Relaxed structures: amorphous Si95Zr5 oxynitride with 25% N

A learned potential made each cell by melting and quenching, and DFT then relaxed it at 0 K.

A cell of the glass, with its volume free (N16O48Si34Zr2), relaxed in r2SCAN+rVV10:
100
Lattice="10.9587 0 0 0 10.9587 0 0 0 10.9587" pbc="T T T"
N 5.11 0.215 0.108
O 10.249 0.179 0.234
O 7.678 0.875 0.333
Si 6.208 1.579 0.396
O 2.282 10.297 0.351
Si 9.92 4.209 0.487
Si 8.69 10.573 0.477
O 10.727 2.795 0.607
O 6.418 5.316 0.615
Si 3.67 10.884 0.937
O 2.68 5.643 1.097
N 10.879 5.441 1.208
O 10.937 8.146 1.212
O 8.523 6.68 1.284
N 8.604 4.021 1.585
O 6.039 2.371 1.826
Si 7.561 5.414 1.759
Si 10.064 6.881 1.786
Zr 1.514 9.187 1.817
Si 1.421 5.191 1.982
O 3.64 1.055 2.141
O 3.858 9.649 2.159
N 8.542 10.005 2.222
O 9.435 1.408 2.451
Si 9.051 2.916 2.825
O 1.715 3.797 2.782
N 0.551 10.511 2.975
O 1.384 6.381 3.098
Si 9.786 10.907 3.071
O 6.296 8.469 3.235
Si 4.361 10.923 3.176
N 6.047 0.26 3.315
Si 6.319 2.04 3.407
N 6.967 5.642 3.387
O 9.959 7.136 3.395
Si 7.154 9.871 3.377
O 10.306 3.464 3.665
N 7.733 2.945 3.886
Si 0.879 3.293 4.108
Si 6.498 7.143 4.239
O 5.214 2.541 4.506
O 3.478 10.769 4.458
Si 0.677 0.198 4.64
O 1.187 1.764 4.583
Si 7.707 4.578 4.608
Si 1.745 6.019 4.647
O 3.331 5.975 4.574
N 9.931 0.075 4.821
Si 9.339 7.062 4.893
O 7.688 10.012 4.924
O 7.859 7.604 4.967
O 9.056 5.419 5.126
N 1.102 4.53 5.304
O 1.342 7.366 5.394
N 5.514 6.946 5.583
N 10.029 8.412 5.838
Si 9.063 9.914 5.818
N 1.425 10.148 5.827
Si 5.442 3.332 5.928
O 6.775 4.268 5.884
Si 4.2 5.974 5.95
Si 3.098 10.597 6.019
O 4.248 4.36 6.219
Si 0.738 8.599 6.256
O 3.206 1.167 6.581
O 4.149 9.559 6.619
Si 0.669 4.358 6.969
N 5.574 2.332 7.308
O 10.074 4.033 7.315
N 3.616 6.728 7.365
Zr 5.238 8.123 7.449
O 8.844 10.305 7.4
O 1.366 3.088 7.709
O 1.077 5.737 7.678
Si 4.129 1.607 7.836
O 1.297 8.304 7.763
O 7.213 8.366 7.978
O 8.016 2.783 8.114
Si 2.116 6.918 8.105
Si 6.519 3.089 8.533
Si 9.428 3.326 8.616
Si 7.869 9.7 8.592
O 4.137 0.256 8.677
O 6.377 4.735 8.775
O 6.657 10.784 8.841
O 3.542 2.685 8.883
O 10.076 1.941 9.168
Si 1.995 2.876 9.184
O 4.878 8.844 9.38
Si 5.222 10.397 9.521
O 2.289 6.811 9.729
O 9.447 4.373 9.89
O 1.448 1.587 10.027
O 1.808 4.217 10.071
O 8.492 9.579 10.139
N 6.078 2.82 10.199
O 4.294 5.092 10.173
Si 5.788 4.546 10.308
Si 10.854 1.543 10.528
Si 2.785 5.462 10.462

A cell of the glass, with its volume free (N16O48Si34Zr2), relaxed in r2SCAN+rVV10:
100
Lattice="11.2276 0 0 0 11.2276 0 0 0 11.2276" pbc="T T T"
O 6.778 1.766 0.145
Si 5.184 1.415 0.19
O 0.829 6.276 0.395
O 9.753 11.141 0.606
Si 3.83 4.169 0.793
O 5.289 4.827 1.039
O 7.96 8.643 1.279
O 5.102 0.867 1.716
Si 11.141 6.355 1.742
O 10.037 5.154 1.763
N 2.708 4.45 1.859
O 10.311 7.711 1.921
O 5.775 7.128 1.961
Si 9.347 0.066 2.161
O 7.765 0.398 2.312
O 7.559 5.098 2.345
Si 6.013 5.559 2.279
Si 6.696 8.389 2.3
O 5.822 9.729 2.425
Si 9.061 8.523 2.52
Si 6.202 0.069 2.631
O 10.37 1.1 2.888
O 0.523 3.382 2.925
O 9.68 9.937 2.949
Si 9 4.785 2.965
Si 1.645 4.611 3.051
N 0.924 6.21 3.109
O 9.169 3.231 3.447
Si 10.602 2.508 3.573
N 7.78 8.06 3.621
O 5.426 5.216 3.725
O 1.438 8.898 3.659
O 2.882 0.152 4.008
O 5.902 0.462 4.163
O 9.404 5.523 4.332
Si 0.886 7.477 4.277
O 4.325 2.996 4.466
Si 1.856 10.237 4.503
N 2.048 4.372 4.672
O 10.573 7.722 4.836
O 0.43 10.924 4.927
Zr 4.333 1.152 5.044
Si 4.932 4.417 5.022
O 0.036 2.29 5.264
Si 7.365 8.179 5.287
O 5.754 7.835 5.502
Si 9.681 6.538 5.557
Si 1.418 3.254 5.743
N 1.782 7.093 5.724
O 2.635 9.65 5.803
Si 2.412 5.517 5.916
O 7.824 9.583 5.92
N 4.102 5.608 5.99
O 6.037 3.948 6.069
Si 11.054 0.535 6.157
O 2.474 2.049 6.158
N 8.207 6.979 6.212
O 9.553 0.37 6.576
Si 4.962 6.974 6.664
O 10.56 5.912 6.758
Si 2.357 8.379 6.759
O 5.385 1.665 6.895
N 1.523 4.388 7.027
O 3.759 7.838 7.37
N 0.9 0.391 7.472
Si 6.003 3.143 7.512
Si 2.376 1.215 7.57
O 7.568 3.627 7.722
Zr 8.353 10.221 7.742
N 3.675 0.119 7.844
Si 0.169 5.031 7.815
O 6.085 6.633 7.795
Si 7.702 6.96 7.87
O 1.292 8.883 7.881
O 6.452 10.696 8.022
Si 5.343 0.559 8.335
O 4.696 3.732 8.449
N 10.336 3.835 8.376
O 8.065 8.397 8.479
Si 0.74 10.247 8.624
Si 8.673 4.225 8.686
O 8.424 5.816 8.788
O 6.401 1.939 8.892
N 2.548 2.013 9.089
O 0.812 5.851 9.077
N 10.39 10.16 9.157
Si 3.167 0.319 9.545
Si 3.595 3.257 9.573
O 8.422 0.527 9.655
O 1.867 10.616 9.821
Si 10.446 3.028 9.912
Si 7.619 1.915 10.027
N 4.735 0.351 10.14
O 10.828 1.485 10.099
N 8.706 3.219 10.113
Si 9.939 0.112 10.237
O 2.855 4.666 10.353
Si 1.212 5.183 10.503
O 0.322 3.855 10.774
N 4.207 2.784 11.115

A cell of the glass, with its volume free (N16O48Si34Zr2), relaxed in r2SCAN+rVV10:
100
Lattice="11.2771 0 0 0 11.2771 0 0 0 11.2771" pbc="T T T"
O 0.624 6.425 0.091
O 3.75 9.825 0.132
Si 7.736 10.878 0.076
N 3.159 2.267 0.175
O 10.972 8.942 0.387
Si 1.684 2.981 0.581
Si 8.999 3.835 0.65
O 7.566 0.976 0.893
Si 6.531 2.208 0.863
O 9.796 2.488 0.948
Si 7.42 8.123 0.953
N 8.34 9.545 0.967
Si 5.14 10.057 0.995
O 10.215 0.024 1.144
Zr 2.457 0.256 1.296
N 7.4 3.69 1.275
N 9.919 5.066 1.351
Si 0.338 5.483 1.373
Si 9.999 9.735 1.414
N 1.036 1.751 1.532
O 1.524 4.378 1.499
O 5.817 8.554 1.54
Zr 4.286 6.869 1.64
Si 10.693 1.452 1.757
O 8.326 7.129 1.871
N 4.598 11.108 2.142
N 5.636 2.311 2.362
O 5.42 5.267 2.504
Si 9.614 6.261 2.537
Si 6.365 3.808 2.601
N 2.773 7.215 2.647
N 0.051 6.509 2.73
O 1.47 10.448 2.695
O 10.332 9.34 2.944
Si 5.001 0.999 3.299
O 10.318 1.464 3.33
Si 1.427 7.007 3.656
Si 0.443 9.767 3.755
O 3.594 1.436 4.017
O 9.065 5.894 4.02
O 6.664 4.176 4.165
Si 5.799 5.573 4.16
O 6.677 6.927 4.193
O 1.023 8.404 4.423
O 6.011 0.586 4.529
Si 11.042 1.186 4.743
O 1.824 5.818 4.774
O 1.198 1.916 4.879
O 4.422 5.743 4.872
O 0.004 10.85 4.9
Si 8.042 6.557 5.052
Si 2.741 1.883 5.338
Si 3.075 5.132 5.529
O 10.025 1.85 5.794
N 3.256 3.417 5.897
O 7.068 9.872 5.903
Si 6.491 0.118 6.007
O 7.359 5.523 6.196
N 8.638 7.604 6.225
O 2.915 0.857 6.605
O 7.625 1.114 6.61
Si 7.842 8.927 6.96
Si 9.047 1.774 7.058
O 3.216 5.458 7.119
O 5.283 11.26 7.074
Si 7.822 6.538 7.412
Si 3.121 3.853 7.599
O 8.789 3.225 7.725
Si 3.863 0.276 7.791
O 8.883 9.818 7.761
O 1.633 3.339 8.019
N 6.941 7.867 8.041
O 9.873 0.906 8.151
O 8.452 5.702 8.599
O 3.193 10.281 8.553
O 10.786 4.71 8.701
Si 9.237 4.304 8.84
Si 9.609 10.756 8.827
O 4.111 1.282 9.003
N 4.046 3.817 9.097
Si 0.987 4.292 9.179
O 5.284 6.092 9.151
N 2.071 5.614 9.32
O 10.95 10.009 9.286
Si 5.991 7.536 9.411
O 4.755 8.549 9.523
Si 3.834 5.452 9.632
Si 3.374 9.308 9.838
O 8.539 11.052 9.999
Si 4.203 2.434 10.139
N 1.906 8.438 10.078
O 8.828 3.852 10.318
O 0.797 3.434 10.542
Si 1.944 6.784 10.532
Si 0.652 9.567 10.499
O 5.739 2.319 10.75
O 6.917 7.489 10.803
O 1.472 10.861 10.977
N 3.544 6.345 11.114
O 6.186 10.442 11.087

A cell of the glass, with its volume free (N16O48Si35Zr), relaxed in r2SCAN+rVV10:
100
Lattice="11.0119 0 0 0 11.0119 0 0 0 11.0119" pbc="T T T"
O 8.734 1.49 0.174
Si 7.54 7.737 0.398
Si 5.657 5.209 0.619
N 6.192 1.038 0.719
O 1.547 1.689 0.804
N 6.99 6.22 0.858
N 9.436 4.62 1.044
N 4.108 5.829 0.996
O 3.657 10.744 1.008
N 6.454 3.976 1.519
Si 7.915 4.942 1.564
O 2.325 7.921 1.649
Si 5 0.274 1.698
Si 8.96 1.322 1.814
O 7.767 8.481 1.797
Si 6.311 2.347 1.919
O 8.574 10.797 2.122
Si 3.512 6.871 2.165
O 10.465 1.665 2.256
O 10.86 6.721 2.341
Si 1.063 1.414 2.37
Si 10.193 5.224 2.38
O 5.868 10.172 2.531
N 4.818 1.766 2.591
O 7.802 2.155 2.619
Si 7.444 9.787 2.674
Si 1.255 7.367 2.837
O 4.8 7.402 3.032
O 1.272 10.953 3.054
O 8.584 5.389 3.241
O 0.104 4.33 3.301
N 2.395 6.173 3.27
N 2.002 2.445 3.354
Si 3.716 2.499 3.673
O 4.087 4.089 3.702
O 0.952 8.558 3.875
O 7.701 9.536 4.258
Si 0.681 10.087 4.316
Si 0.9 3.375 4.361
Si 3.099 5.176 4.428
O 10.122 10.497 4.437
O 6.568 6.131 4.548
Si 5.238 7.032 4.561
Si 7.928 5.317 4.775
O 4.141 1.887 5.13
N 10.843 2.479 5.222
O 7.84 3.754 5.242
Si 9.004 9.628 5.198
N 1.955 4.334 5.327
O 4.09 6.147 5.282
O 5.387 8.391 5.406
O 9.675 8.229 5.499
O 1.227 10.239 5.856
O 8.769 5.936 5.974
O 4.404 10.601 6.423
Si 3.925 1.138 6.515
Si 9.916 6.99 6.515
N 0.386 6.366 6.564
Si 1.397 5.134 6.721
Si 4.837 9.083 6.744
O 8.589 10.276 6.657
Si 10.761 2.48 6.815
Si 7.943 3.313 6.809
O 2.386 1.229 6.922
N 7.315 1.665 7.072
Si 1.281 0.088 7.251
O 3.596 8.245 7.402
O 10.954 1.011 7.541
O 2.776 5.504 7.499
Si 7.817 0.206 7.64
N 6.552 4.002 7.6
N 9.427 3.257 7.677
O 0.756 3.791 7.652
O 4.698 1.844 7.766
O 6.135 9.151 7.767
O 5.232 6.391 7.882
Si 3.646 6.742 8.027
O 9.331 7.521 7.963
Si 6.126 2.449 8.111
Si 6.138 5.284 8.647
O 1.702 10.333 8.624
Si 10.499 3.969 8.83
O 7.547 5.932 9.091
Si 9.007 6.615 9.245
O 10.135 5.434 9.328
Si 6.156 9.652 9.322
N 7.417 10.865 9.255
O 4.712 10.349 9.522
O 6.69 2.365 9.615
O 3.18 6.713 9.607
O 2.682 1.826 9.662
O 0.172 3.031 9.97
N 5.155 4.826 10.003
Zr 2.949 10.96 10.119
Si 7.304 1.144 10.48
Si 1.677 2.755 10.539
Si 3.539 5.369 10.463
O 6.457 8.554 10.465
O 2.38 4.228 10.642
O 8.922 7.57 10.558

A cell of the glass, with its volume free (N16O48Si34Zr2), relaxed in r2SCAN+rVV10:
100
Lattice="11.1308 0 0 0 11.1308 0 0 0 11.1308" pbc="T T T"
O 2.77 9.436 0.108
Si 1.616 8.245 0.246
Si 6.914 5.223 0.309
Si 8.213 10.279 0.579
Si 2.676 5.324 0.652
O 7.199 0.374 0.846
Si 5.734 1.055 0.775
O 10.666 2.977 0.81
O 2.074 6.893 0.948
Si 6.308 7.979 0.981
O 0.412 8.931 1.08
O 4.619 11.042 1.111
O 9.641 10.713 1.179
Si 3.784 9.695 1.322
Si 10.896 4.567 1.357
N 7.568 8.945 1.546
Si 5.344 3.9 1.573
N 4.803 8.298 1.573
O 5.531 2.288 1.812
N 3.784 4.52 1.901
N 1.305 4.759 1.928
N 6.857 4.789 2.011
Si 10.71 9.877 2.079
O 9.613 5.108 2.171
N 2.972 9.32 2.806
Si 2.444 4.096 2.95
Si 8.208 5.304 2.978
O 9.773 8.906 3.02
O 7.895 6.914 3.086
N 0.498 10.841 3.126
Si 4.142 8.129 3.157
Si 8.226 8.492 3.172
O 2.409 2.534 3.404
O 3.563 6.797 3.783
Si 1.999 10.223 3.815
O 5.31 8.604 4.118
O 2.959 0.283 4.37
O 2.328 4.721 4.473
O 8.519 4.776 4.462
Si 2.284 1.704 4.785
O 1.175 7.072 4.848
N 7.722 9.049 4.768
Si 0.035 11.082 4.837
Si 2.548 6.234 4.911
O 0.718 1.398 5.203
N 1.129 9.744 5.259
Si 6.199 8.626 5.446
N 9.614 10.963 5.524
O 8.456 2.502 5.583
O 10.061 8.213 5.623
O 5.444 1.499 5.823
Si 0.54 8.235 5.756
Si 8.978 9.374 5.904
Si 8.499 4.117 5.956
O 3.032 2.265 6.102
O 4.545 4.302 6.126
O 6.225 7.155 6.128
Si 8.87 1.151 6.372
O 3.162 6.414 6.415
Si 4.553 2.719 6.478
O 7.065 4.646 6.546
N 5.513 9.783 6.497
Si 5.95 0.271 6.776
O 7.517 0.519 7.026
N 9.692 4.401 7.16
Si 3.856 5.229 7.321
Si 6.55 6.018 7.254
O 0.787 7.898 7.324
O 9.923 1.585 7.516
O 8.566 9.247 7.493
O 5.147 2.766 8.004
Si 10.259 3.069 8.053
O 2.765 4.417 8.15
O 7.736 6.486 8.212
Zr 4.195 9.574 8.165
O 2.285 9.797 8.192
O 5.054 0.32 8.251
N 5.147 5.875 8.267
Si 0.961 8.922 8.564
O 10.767 9.851 8.791
N 0.553 3.144 9.017
Si 9.291 9.138 8.973
Zr 9.287 5.713 9.096
Si 4.594 1.76 9.166
Si 2.246 3.34 9.31
O 9.651 7.637 9.436
O 4.773 8.262 9.447
N 3.022 1.895 9.454
O 9.361 3.297 9.482
Si 4.948 6.652 9.821
O 1.238 7.979 9.838
O 8.35 9.861 10.128
O 5.629 1.534 10.381
Si 10.736 3.461 10.397
O 3.753 6.025 10.628
O 2.169 4.176 10.712
O 8.277 5.139 10.689
O 10.802 5.1 10.852
N 6.318 6.797 10.957
O 5.69 4.195 11.095

A cell of the glass, with its volume free (N16O48Si34Zr2), relaxed in r2SCAN+rVV10:
100
Lattice="10.961 0 0 0 10.961 0 0 0 10.961" pbc="T T T"
N 0.652 5.894 0
N 4.687 6.801 0.126
O 7.517 10.335 0.123
O 9.474 4.063 0.22
Si 10.278 7.159 0.166
Si 7.951 3.582 0.329
N 10.055 8.897 0.257
Si 3.381 2.646 0.723
Si 8.485 9.269 0.854
O 5.028 3.077 0.962
Si 10.612 4.873 1.068
Si 10.82 10.37 1.159
O 7.674 8.001 1.482
O 10.476 1.075 1.554
N 9.892 6.326 1.659
Zr 4.671 8.358 1.653
O 7.523 3.047 1.809
O 0.333 3.595 1.832
O 9.161 10.155 2.092
O 2.87 2.686 2.264
Si 5.998 2.98 2.333
O 0.723 9.656 2.292
O 5.455 10.113 2.334
O 2.953 8.343 2.439
Si 8.573 6.995 2.483
Si 10.794 2.205 2.664
O 5.322 6.855 2.734
O 7.683 5.766 3.013
O 5.565 4.257 3.237
Si 1.68 8.798 3.239
N 5.782 1.687 3.39
Si 6.147 5.74 3.483
Si 6.223 10.951 3.47
N 1.016 1.452 3.731
O 0.976 7.438 3.732
N 9.19 8.031 3.699
Si 2.24 2.624 3.758
O 9.931 3.048 3.84
Si 8.992 9.78 3.769
O 1.476 4.002 4.238
N 7.546 10.382 4.177
Si 10.503 7.245 4.447
O 1.917 9.856 4.449
O 10.272 5.635 4.521
O 10.262 10.503 4.512
Si 10.837 4.118 4.72
O 4.428 8.481 4.679
Si 0.818 0.082 4.766
O 3.389 2.165 4.788
Si 4.949 1.832 4.875
O 5.171 0.121 5.041
O 6.063 6.124 5.061
Si 5.169 7.333 5.615
O 10.595 8.07 5.833
Si 4.795 9.649 5.788
O 5.49 2.751 6.07
O 1.191 0.307 6.364
N 0.031 3.906 6.408
N 5.988 8.605 6.482
O 4.039 6.658 6.55
O 3.571 10.054 6.69
O 2.896 4.412 6.91
O 1.277 6.393 6.875
Si 1.339 4.774 7.088
Si 0.411 7.732 7.184
Si 2.131 10.362 7.369
Si 5.596 3.184 7.652
Si 3.85 5.511 7.652
O 1.355 8.946 7.689
O 7.153 2.876 7.928
Si 10.329 3.849 8.016
O 7.45 6.823 7.963
Si 6.408 8.075 8.031
O 9.154 4.944 8.229
O 10.194 7.4 8.226
N 5.171 4.715 8.285
O 9.72 2.417 8.418
O 4.579 2.188 8.451
O 7.994 0.451 8.619
Si 8.899 6.488 8.628
N 0.877 4.353 8.693
O 4.931 7.836 8.686
N 2.675 0.114 8.806
Si 8.202 2.033 8.798
O 7.223 9.055 8.977
O 2.973 6.138 9.087
Si 4.116 0.928 9.317
O 5.484 0.023 9.431
Si 7.018 10.527 9.549
Si 3.909 7.728 9.938
Si 1.785 5.014 9.987
O 8.962 6.727 10.216
O 7.842 2.274 10.349
Zr 4.975 4.924 10.469
Si 2.472 10.588 10.469
N 2.948 4.023 10.749
N 3.295 9.082 10.683
O 6.905 4.714 10.844
N 3.443 1.103 10.926
O 0.955 10.724 10.945
